In3TeO4F (P-43m)

In3TeO4F was derived from Tl3TeO4F (P-43m; itself a constructed crystal) by replacing Tl by In.

Structure relaxed by r2SCAN in the program VASP. Also run on that structure: the hybrid HSE06 (VASP). Relaxed separately: PBEsol (VASP) and the machine-learned potential SevenNet-0.

Computing times, on virtual CPUs of a shared Intel Xeon server
Method | k-points | One run
r2SCAN (VASP) | 6×6×6 | not given
r2SCAN (GPAW) | 6×6×6 | 7.6 min on 8 CPUs
PBEsol (VASP) | 6×6×6 | not given
HLE17 (VASP) | 6×6×6 | not given
revTPSS (VASP) | 6×6×6 | not given
HSE06 (VASP) | 3×3×3 | not given
SCAN0 (VASP) | 3×3×3 | not given
SevenNet-0 | n/a | under 1 s on 1 CPU
One run is the wall time to compute the 9-atom cell from scratch, at fixed geometry with those k-points, plus any analysis of its bands, orbitals and charges, which differs between methods. Semilocal runs correct the energies, forces and stresses of SCAN0 (VASP) for a coarse k-mesh, and a single run's time leaves them out.

A machine-learned potential finds that this structure, once disturbed, distorts and gains at least 78 meV per atom. Spin-orbit coupling is left out of the properties listed below, though the crystal holds Te.

{"space_group": "P-43m (No. 215)", "abc_angstrom": [5.702, 5.702, 5.702], "angles": [90, 90, 90], "sites": [["O", "4e", 0.1859, 0.1859, 0.1859], ["F", "1b", 0.5, 0.5, 0.5], ["Te", "1a", 0, 0, 0], ["In", "3c", 0, 0.5, 0.5]]}

In has 2 F at 2.85 and 4 O at 2.75 Å; Te has 4 O at 1.84 Å.

Band gap (eV): r2SCAN gives 1.17, HSE06 gives 1.76, PBEsol gives 0.48
Formation energy (eV/atom): r2SCAN gives −0.986, PBEsol gives −0.898, SevenNet-0 gives −0.984
Volume per atom (Å³): r2SCAN gives 20.60, PBEsol gives 19.97, SevenNet-0 gives 19.03
Harmonic-mean electron mass (m_e): r2SCAN gives 0.432
Harmonic-mean hole mass (m_e): r2SCAN gives 1.41, PBEsol gives 1.28

In r2SCAN the gap is indirect; the valence edge is mainly In s and O p. In GPAW, r2SCAN gives a band gap of 1.27 eV. SCAN0 typically makes a semiconductor's gap 0.7 eV too wide. The hybrid SCAN0 in the program VASP disagrees on the band gap, giving 2.92 eV.

At 0 K, SevenNet-0 finds it unstable, with imaginary vibration at the zone centre (down to 168i cm⁻¹).